Relaxed structures from a DFT study of one Ru atom on free-standing monolayer 1H-MoS2 with one S vacancy in the upper face, at 2% biaxial tension

They can include metastable forms and reference structures, such as a clean host or a free molecule. Learned potentials proposed many of the starting structures, and made any amorphous part.

A slab (Mo27RuS53, net moment 2 μB), relaxed in r2SCAN+rVV10:
81
Lattice="14.5613 8.407 0 -14.5613 8.407 0 0 0 17" pbc="T T F"
S -1.99 13.778 6.661
S 1.624 2.916 6.905
S 9.565 5.567 6.94
S 11.311 8.422 6.933
S -3.351 11.099 6.95
S -1.626 2.785 6.982
S 4.843 2.801 7.016
S -6.48 5.585 7.033
S -3.248 5.579 7.02
S -0.021 5.615 7.006
S 6.413 5.611 6.997
S 3.219 5.665 6.991
S -11.236 8.394 7.008
S -8.101 8.4 7.039
S -4.894 8.357 7.019
S -1.641 8.388 7.005
S 1.6 8.432 7.015
S 4.827 8.444 7.021
S 8.054 8.421 6.993
S -6.537 11.169 6.994
S 0.006 11.207 6.988
S 6.45 11.222 7.036
S 9.699 11.204 7.016
S -9.714 5.608 7.053
S -14.488 8.408 7.11
S 3.207 11.242 7.056
S 1.65 14.006 7.052
Ru -0.344 14.69 8.092
Mo -1.735 12.098 8.416
Mo -3.313 14.889 8.395
Mo 1.778 1.072 8.455
Mo -3.227 3.705 8.548
Mo -0.002 3.724 8.518
Mo 6.444 3.743 8.542
Mo 3.231 3.798 8.515
Mo -1.635 6.529 8.549
Mo 8.033 6.542 8.517
Mo 1.598 6.559 8.543
Mo 4.824 6.567 8.546
Mo -3.278 9.297 8.538
Mo 9.702 9.316 8.517
Mo 12.946 9.325 8.49
Mo -0.035 9.35 8.537
Mo -4.922 12.109 8.497
Mo -8.081 6.532 8.579
Mo -4.862 6.506 8.567
Mo -11.267 6.551 8.647
Mo -6.491 9.324 8.564
Mo 6.457 9.349 8.557
Mo -9.702 9.352 8.584
Mo 3.209 9.361 8.569
Mo 8.086 12.128 8.567
Mo 1.591 12.187 8.59
Mo 4.846 12.154 8.589
Mo 0.653 15.968 9.613
S -1.673 14.002 9.852
S 1.626 2.838 10.049
S 9.674 5.596 10.003
S 11.378 8.336 10
S -3.289 11.193 10.027
S -0.09 11.249 10.035
S -1.572 2.72 10.067
S 4.829 2.847 10.08
S -9.646 5.6 10.142
S -6.462 5.58 10.113
S -3.228 5.569 10.094
S -0.014 5.59 10.069
S 3.213 5.638 10.081
S 6.442 5.618 10.074
S -8.09 8.408 10.118
S -4.87 8.38 10.097
S -1.64 8.402 10.081
S 1.576 8.423 10.087
S 4.836 8.422 10.095
S 8.092 8.394 10.071
S -6.499 11.211 10.079
S 3.205 11.215 10.113
S 6.47 11.199 10.11
S 9.72 11.165 10.079
S -11.379 8.454 10.167
S 1.837 13.988 10.339
